Relaxed structures: V2Al3

Films of V2Al3 were cut with (001) or (110) faces. Each has the bulk's composition, and bare surfaces. The in-plane lattice was held at the bulk's, and all atoms relaxed.

V2Al3 (P4132), relaxed in PBEsol:
{"group": "P4_132", "cell": {"a": 6.647}, "sites": [["Al", "12d", 0.059, 0.875, 0.691], ["V", "8c", 0.0552, 0.0552, 0.0552]]}

V2Al3 (P4132), relaxed in r2SCAN+rVV10:
{"group": "P4_132", "cell": {"a": 6.663}, "sites": [["Al", "12d", 0.0603, 0.875, 0.6897], ["V", "8c", 0.0539, 0.0539, 0.0539]]}

The (001) surface of V2Al3 (P4132), 10.0 Å film, relaxed in r2SCAN:
30
Lattice="6.6738 0 0 0 6.6738 0 0 0 22.236" pbc="T T F"
Al 2.751 4.578 6.538
V 3.751 0.448 6.744
Al 4.789 2.998 7.117
Al 6.459 0.725 7.349
V 2.239 2.055 7.423
Al 0.427 4.212 8.033
V 4.695 5.507 8.119
Al 2.08 6.289 8.619
Al 4.286 1.3 9.121
V 2.912 3.624 9.142
Al 0.818 2.025 9.757
V 6.324 6.243 9.872
Al 5.443 3.725 10.209
V 1.315 4.658 10.685
Al 3.777 5.787 10.723
Al 2.897 2.45 11.513
V 5.359 1.321 11.551
Al 1.231 0.388 12.027
V 0.35 2.907 12.364
Al 5.855 5.362 12.479
V 3.762 0.287 13.094
Al 2.387 4.637 13.115
Al 4.594 2.952 13.617
V 1.979 2.17 14.117
Al 6.247 0.875 14.203
V 4.434 5.392 14.813
Al 0.215 4.061 14.887
Al 1.885 6.335 15.119
V 2.922 3.785 15.492
Al 3.923 1.241 15.698

The (001) surface of V2Al3 (P4132), 10.0 Å film, relaxed in PBEsol:
30
Lattice="6.647 0 0 0 6.647 0 0 0 22.236" pbc="T T F"
Al 2.726 4.572 6.552
V 3.718 0.457 6.788
Al 4.768 2.989 7.126
Al 6.433 0.708 7.342
V 2.245 2.044 7.453
Al 0.413 4.196 8.027
V 4.671 5.494 8.132
Al 2.066 6.264 8.646
Al 4.271 1.302 9.148
V 2.874 3.612 9.143
Al 0.802 2.01 9.761
V 6.292 6.212 9.874
Al 5.404 3.703 10.216
V 1.294 4.631 10.662
Al 3.753 5.762 10.734
Al 2.894 2.438 11.502
V 5.353 1.307 11.574
Al 1.243 0.379 12.02
V 0.355 2.888 12.362
Al 5.845 5.334 12.475
V 3.773 0.288 13.093
Al 2.376 4.626 13.088
Al 4.581 2.941 13.59
V 1.976 2.17 14.104
Al 6.234 0.872 14.209
V 4.402 5.368 14.783
Al 0.214 4.032 14.894
Al 1.879 6.313 15.11
V 2.929 3.781 15.448
Al 3.921 1.249 15.684

The (001) surface of V2Al3 (P4132), 10.0 Å film, relaxed in r2SCAN+rVV10:
30
Lattice="6.6627 0 0 0 6.6627 0 0 0 22.236" pbc="T T F"
Al 2.742 4.571 6.538
V 3.742 0.449 6.746
Al 4.782 2.992 7.114
Al 6.449 0.716 7.346
V 2.233 2.053 7.427
Al 0.425 4.206 8.037
V 4.684 5.494 8.123
Al 2.077 6.281 8.625
Al 4.281 1.299 9.121
V 2.908 3.62 9.143
Al 0.816 2.021 9.759
V 6.313 6.234 9.873
Al 5.433 3.718 10.212
V 1.313 4.649 10.687
Al 3.77 5.78 10.725
V 5.35 1.318 11.549
Al 2.893 2.449 11.512
Al 1.23 0.387 12.024
V 0.35 2.902 12.363
Al 5.846 5.353 12.477
V 3.755 0.289 13.093
Al 2.382 4.631 13.115
Al 4.586 2.949 13.611
V 1.979 2.163 14.113
Al 6.237 0.874 14.199
V 4.429 5.384 14.81
Al 0.214 4.047 14.89
Al 1.88 6.324 15.122
V 2.921 3.78 15.49
Al 3.921 1.24 15.698

The (110) surface of V2Al3 (P4132), 9.4 Å film, relaxed in r2SCAN:
40
Lattice="6.6738 0 0 0 9.4382 0 0 0 21.78" pbc="T T F"
Al 3.457 0.301 6.631
Al 1.549 2.059 6.631
V 2.39 4.958 6.912
V 2.615 6.839 6.912
V 3.858 2.977 7.475
V 1.148 8.821 7.475
Al 5.84 1.18 7.717
Al 6.482 3.78 7.759
Al 5.197 8.018 7.759
Al 4.457 5.377 8.418
Al 0.549 6.42 8.418
Al 2.503 1.18 9.07
Al 2.154 3.912 9.382
Al 2.852 7.886 9.382
V 4.726 2.765 9.669
V 0.279 9.032 9.669
V 6.37 4.687 10.294
V 5.309 7.11 10.294
Al 4.518 0.258 10.584
Al 0.487 2.101 10.584
Al 3.824 4.977 11.196
Al 1.181 6.82 11.196
V 3.033 2.391 11.486
V 1.972 9.407 11.486
V 1.389 4.313 12.111
V 3.616 7.484 12.111
Al 5.49 3.167 12.398
Al 6.189 8.631 12.398
Al 5.84 5.899 12.71
Al 3.886 0.658 13.362
Al 1.12 1.701 13.362
Al 3.145 3.299 14.021
Al 1.86 8.499 14.021
Al 2.503 5.899 14.063
V 0.521 4.102 14.305
V 4.484 7.696 14.305
V 5.952 0.239 14.868
V 5.727 2.12 14.868
Al 4.885 5.02 15.148
Al 0.12 6.778 15.148

The (110) surface of V2Al3 (P4132), 9.4 Å film, relaxed in PBEsol:
40
Lattice="6.647 0 0 0 9.4003 0 0 0 21.78" pbc="T T F"
Al 3.452 0.294 6.632
Al 1.534 2.056 6.632
V 2.374 4.934 6.93
V 2.611 6.816 6.93
V 3.834 2.963 7.506
V 1.151 8.788 7.506
Al 5.816 1.175 7.734
Al 6.445 3.78 7.757
Al 5.187 7.97 7.757
Al 4.422 5.365 8.44
Al 0.563 6.385 8.44
Al 2.493 1.175 9.072
Al 2.132 3.907 9.391
Al 2.853 7.844 9.391
V 4.681 2.76 9.66
V 0.304 8.991 9.66
V 6.339 4.672 10.299
V 5.294 7.078 10.299
Al 4.518 0.261 10.572
Al 0.468 2.089 10.572
Al 3.791 4.961 11.208
Al 1.194 6.789 11.208
V 3.015 2.378 11.481
V 1.97 9.372 11.481
V 1.358 4.291 12.12
V 3.627 7.46 12.12
Al 5.456 3.143 12.389
Al 6.177 8.607 12.389
Al 5.816 5.875 12.708
Al 3.887 0.665 13.34
Al 1.099 1.685 13.34
Al 3.122 3.27 14.023
Al 2.493 5.875 14.046
Al 1.864 8.48 14.023
V 0.51 4.087 14.274
V 4.475 7.663 14.274
V 5.935 0.234 14.85
V 5.697 2.116 14.85
Al 4.857 4.994 15.148
Al 0.128 6.757 15.148

The (110) surface of V2Al3 (P4132), 9.4 Å film, relaxed in r2SCAN+rVV10:
40
Lattice="6.6627 0 0 0 9.4225 0 0 0 21.78" pbc="T T F"
Al 3.455 0.299 6.629
Al 1.542 2.056 6.629
V 2.386 4.946 6.915
V 2.611 6.832 6.915
V 3.849 2.975 7.478
V 1.148 8.803 7.478
Al 5.83 1.178 7.725
Al 6.469 3.777 7.759
Al 5.19 8.001 7.759
Al 4.446 5.371 8.425
Al 0.551 6.407 8.425
Al 2.499 1.178 9.068
Al 2.148 3.909 9.384
Al 2.849 7.87 9.384
V 4.717 2.762 9.67
V 0.28 9.017 9.67
V 6.357 4.68 10.296
V 5.303 7.098 10.296
Al 4.513 0.259 10.583
Al 0.484 2.097 10.583
Al 3.816 4.97 11.197
Al 1.181 6.808 11.197
V 3.026 2.387 11.484
V 1.972 9.391 11.484
V 1.385 4.305 12.11
V 3.612 7.473 12.11
Al 5.479 3.158 12.396
Al 6.18 8.62 12.396
Al 5.83 5.889 12.712
Al 3.882 0.66 13.355
Al 1.115 1.696 13.355
Al 3.138 3.29 14.021
Al 1.859 8.488 14.021
Al 2.499 5.889 14.055
V 0.518 4.092 14.302
V 4.479 7.686 14.302
V 5.943 0.235 14.865
V 5.717 2.121 14.865
Al 4.874 5.011 15.151
Al 0.123 6.768 15.151
